Relaxed structures: P42/mnm SnO2(110) on P21/m TiS3(001)

3 cells of SnO2(110) on 4 of TiS3(001), with [1-10] along [010]; the film is strained by +3.8% and +1.3% in the plane and −1.2% along its normal. The learned potential PET-MAD placed the film on the substrate, for up to three pairs of terminations. DFT then relaxed up to 6 Å on each side of the interface, with the rest of the substrate held and the rest of the film rigid, and the same atoms of each slab alone.

The interface (72 O, 72 S, 36 Sn and 24 Ti atoms), relaxed in r2SCAN+rVV10:
204
Lattice="6.8057 0 0 0 9.9758 0 0 0 60.48" pbc="T T F"
S 0.845 1.92 7.85
S 4.248 1.92 7.85
S 0.856 4.876 7.846
S 4.258 4.876 7.846
S 0.845 6.908 7.85
S 4.248 6.908 7.85
S 0.856 9.864 7.846
S 4.258 9.864 7.846
Ti 2.552 0.905 9.346
Ti 5.955 0.905 9.346
Ti 2.552 5.892 9.346
Ti 5.955 5.892 9.346
S 2.553 3.399 10.246
S 5.955 3.399 10.246
S 2.553 8.387 10.246
S 5.955 8.387 10.246
S 0.852 0.9 11.11
S 4.254 0.9 11.11
S 0.852 5.888 11.11
S 4.254 5.888 11.11
Ti 0.851 3.394 12.005
Ti 4.253 3.394 12.005
Ti 0.851 8.382 12.005
Ti 4.253 8.382 12.005
S 2.552 2.369 13.494
S 5.955 2.369 13.494
S 2.552 4.398 13.522
S 5.955 4.398 13.522
S 2.552 7.357 13.494
S 5.955 7.357 13.494
S 2.552 9.386 13.522
S 5.955 9.386 13.522
S 0.851 1.03 16.556
S 4.253 1.03 16.556
S 0.851 3.06 16.583
S 4.253 3.06 16.583
S 0.851 6.018 16.556
S 4.253 6.018 16.556
S 0.851 8.047 16.583
S 4.253 8.047 16.583
Ti 2.552 2.034 18.072
Ti 5.955 2.034 18.072
Ti 2.552 7.022 18.072
Ti 5.955 7.022 18.072
S 2.552 4.532 18.969
S 5.955 4.532 18.969
S 2.552 9.519 18.969
S 5.955 9.519 18.969
S 0.851 2.034 19.845
S 4.253 2.034 19.845
S 0.851 7.022 19.845
S 4.253 7.022 19.845
Ti 0.851 4.531 20.742
Ti 4.253 4.531 20.742
Ti 0.851 9.519 20.742
Ti 4.253 9.519 20.742
S 2.552 3.506 22.231
S 5.955 3.506 22.231
S 2.552 8.494 22.231
S 5.955 8.494 22.231
S 2.552 0.547 22.258
S 5.955 0.547 22.258
S 2.552 5.535 22.258
S 5.955 5.535 22.258
S 0.851 2.167 25.293
S 4.253 2.167 25.293
S 0.851 4.196 25.32
S 4.253 4.196 25.32
S 0.851 7.155 25.293
S 4.253 7.155 25.293
S 0.851 9.184 25.32
S 4.253 9.184 25.32
Ti 2.552 3.171 26.809
Ti 5.955 3.171 26.809
Ti 2.552 8.159 26.809
Ti 5.955 8.159 26.809
S 2.543 0.679 27.704
S 5.966 0.679 27.704
S 2.547 5.667 27.707
S 5.961 5.667 27.707
S 0.851 3.17 28.584
S 4.254 3.172 28.575
S 0.851 8.159 28.584
S 4.254 8.156 28.575
Ti 0.852 0.677 29.488
Ti 4.254 0.679 29.464
Ti 0.852 5.666 29.485
Ti 4.254 5.664 29.475
S 2.572 1.693 30.976
S 5.936 1.693 30.979
S 2.558 4.647 30.981
S 5.953 4.647 30.982
S 2.56 6.682 30.979
S 5.947 6.682 30.981
S 2.578 9.634 30.969
S 5.933 9.634 30.973
O 0.872 2.429 33.437
O 0.871 5.752 33.443
O 0.871 9.077 33.438
Sn 0.875 0.765 34.575
O 3.02 0.763 34.565
O 5.535 0.763 34.571
Sn 0.875 4.089 34.572
O 3.02 4.09 34.57
O 5.535 4.089 34.575
Sn 0.875 7.415 34.573
O 3.02 7.413 34.569
O 5.536 7.414 34.574
Sn 4.278 2.426 34.785
Sn 4.278 5.752 34.793
Sn 4.278 9.076 34.785
O 0.877 2.425 35.989
O 0.878 5.752 35.99
O 0.877 9.079 35.989
O 4.278 2.425 36.772
O 4.278 5.751 36.777
O 4.279 9.077 36.772
O 2.207 0.763 38.045
O 6.352 0.763 38.045
Sn 0.877 2.426 38.011
O 2.207 4.088 38.045
O 6.352 4.088 38.045
Sn 0.877 5.751 38.01
O 2.207 7.414 38.045
O 6.352 7.415 38.044
Sn 0.877 9.076 38.011
Sn 4.279 0.763 38.076
Sn 4.279 4.088 38.078
Sn 4.279 7.415 38.078
O 4.279 2.426 39.31
O 4.279 5.751 39.31
O 4.279 9.076 39.31
O 0.878 2.425 40.072
O 0.878 5.75 40.072
O 0.878 9.076 40.072
O 5.594 0.771 41.35
O 5.594 4.097 41.35
O 5.594 7.422 41.35
Sn 0.878 0.763 41.352
O 2.967 0.757 41.352
Sn 4.282 2.426 41.351
Sn 0.878 4.088 41.352
O 2.967 4.082 41.352
Sn 4.282 5.752 41.351
Sn 0.878 7.413 41.352
O 2.967 7.407 41.352
Sn 4.282 9.077 41.351
O 0.876 2.426 42.631
O 0.876 5.751 42.631
O 0.876 9.076 42.631
O 4.28 2.425 43.393
O 4.28 5.75 43.393
O 4.28 9.076 43.393
O 2.192 0.771 44.671
Sn 4.281 0.763 44.673
O 6.37 0.757 44.673
Sn 0.879 2.426 44.672
O 2.192 4.097 44.671
Sn 4.281 4.088 44.673
O 6.37 4.082 44.673
Sn 0.879 5.752 44.672
O 2.192 7.422 44.671
Sn 4.281 7.413 44.673
O 6.37 7.407 44.673
Sn 0.879 9.077 44.672
O 4.279 2.426 45.952
O 4.279 5.751 45.952
O 4.279 9.076 45.952
O 0.878 2.425 46.714
O 0.878 5.75 46.714
O 0.878 9.076 46.714
Sn 0.877 0.762 47.942
Sn 0.877 4.088 47.942
Sn 0.877 7.413 47.942
O 2.951 0.763 47.978
O 5.608 0.764 47.975
Sn 4.279 2.426 48.021
O 2.951 4.089 47.978
O 5.608 4.089 47.975
Sn 4.279 5.751 48.021
O 2.951 7.414 47.978
O 5.608 7.415 47.975
Sn 4.279 9.076 48.021
O 0.874 2.426 49.238
O 0.874 5.751 49.238
O 0.874 9.076 49.238
O 4.278 2.423 50.049
O 4.278 5.748 50.049
O 4.278 9.074 50.049
Sn 0.876 2.428 51.228
Sn 0.876 5.753 51.228
Sn 0.876 9.078 51.228
O 2.128 0.765 51.467
Sn 4.279 0.764 51.481
O 6.429 0.765 51.473
O 2.128 4.09 51.467
Sn 4.279 4.089 51.481
O 6.429 4.09 51.473
O 2.128 7.416 51.467
Sn 4.279 7.414 51.481
O 6.429 7.415 51.473
O 4.274 2.426 52.609
O 4.274 5.752 52.609
O 4.274 9.077 52.609

The strained slab of P42/mnm SnO2(110) alone (72 O and 36 Sn atoms), relaxed in r2SCAN+rVV10:
108
Lattice="6.8057 0 0 0 9.9758 0 0 0 33.6" pbc="T T F"
O 0.877 2.425 7.206
O 0.877 5.75 7.206
O 0.877 9.076 7.206
Sn 0.879 0.762 8.333
Sn 0.879 4.088 8.333
Sn 0.878 7.413 8.333
O 3.027 0.762 8.357
O 5.535 0.762 8.358
O 3.027 4.088 8.357
O 5.535 4.088 8.358
O 3.027 7.413 8.357
O 5.535 7.413 8.358
Sn 4.282 2.425 8.589
Sn 4.281 5.75 8.589
Sn 4.281 9.075 8.589
O 0.879 2.424 9.768
O 0.879 5.75 9.768
O 0.879 9.075 9.768
O 4.282 2.425 10.57
O 4.282 5.75 10.57
O 4.282 9.075 10.57
O 2.211 0.762 11.835
O 6.354 0.762 11.835
Sn 0.88 2.424 11.79
O 2.211 4.087 11.835
O 6.354 4.087 11.835
Sn 0.88 5.75 11.79
O 2.211 7.413 11.835
O 6.354 7.412 11.835
Sn 0.879 9.075 11.79
Sn 4.282 0.762 11.87
Sn 4.282 4.087 11.87
Sn 4.282 7.413 11.87
O 4.282 2.425 13.098
O 4.282 5.75 13.098
O 4.282 9.075 13.098
O 0.881 2.424 13.86
O 0.881 5.749 13.86
O 0.881 9.074 13.86
Sn 0.882 0.761 15.14
O 2.971 0.755 15.14
O 5.598 0.77 15.138
Sn 4.285 2.425 15.14
Sn 0.882 4.087 15.14
O 2.971 4.081 15.14
O 5.598 4.095 15.138
Sn 4.285 5.75 15.14
Sn 0.882 7.412 15.14
O 2.971 7.406 15.14
O 5.598 7.421 15.138
Sn 4.285 9.075 15.14
O 0.88 2.425 16.419
O 0.88 5.75 16.419
O 0.88 9.075 16.419
O 4.284 2.424 17.181
O 4.284 5.749 17.181
O 4.284 9.074 17.181
O 2.195 0.77 18.459
Sn 4.285 0.761 18.461
O 6.373 0.755 18.461
Sn 0.882 2.425 18.461
O 2.195 4.095 18.459
Sn 4.285 4.087 18.461
O 6.373 4.081 18.461
Sn 0.882 5.75 18.461
O 2.195 7.421 18.459
Sn 4.285 7.412 18.461
O 6.373 7.406 18.461
Sn 0.882 9.075 18.461
O 4.282 2.425 19.74
O 4.282 5.75 19.74
O 4.282 9.075 19.74
O 0.881 2.424 20.502
O 0.881 5.749 20.502
O 0.881 9.074 20.502
Sn 0.88 0.761 21.731
Sn 0.88 4.086 21.731
Sn 0.88 7.411 21.731
O 2.954 0.762 21.767
O 5.611 0.763 21.764
Sn 4.282 2.424 21.809
O 2.954 4.087 21.767
O 5.611 4.088 21.764
Sn 4.282 5.75 21.809
O 2.954 7.413 21.767
O 5.611 7.413 21.764
Sn 4.282 9.075 21.809
O 0.877 2.425 23.027
O 0.877 5.75 23.027
O 0.877 9.075 23.027
O 4.282 2.422 23.838
O 4.282 5.747 23.838
O 4.282 9.072 23.838
Sn 0.88 2.426 25.017
Sn 0.88 5.752 25.017
Sn 0.88 9.077 25.017
O 2.131 0.764 25.255
Sn 4.282 0.762 25.27
O 6.433 0.763 25.261
O 2.131 4.089 25.255
Sn 4.282 4.088 25.27
O 6.433 4.088 25.261
O 2.131 7.414 25.255
Sn 4.282 7.413 25.27
O 6.433 7.414 25.261
O 4.277 2.425 26.397
O 4.277 5.75 26.397
O 4.277 9.076 26.397
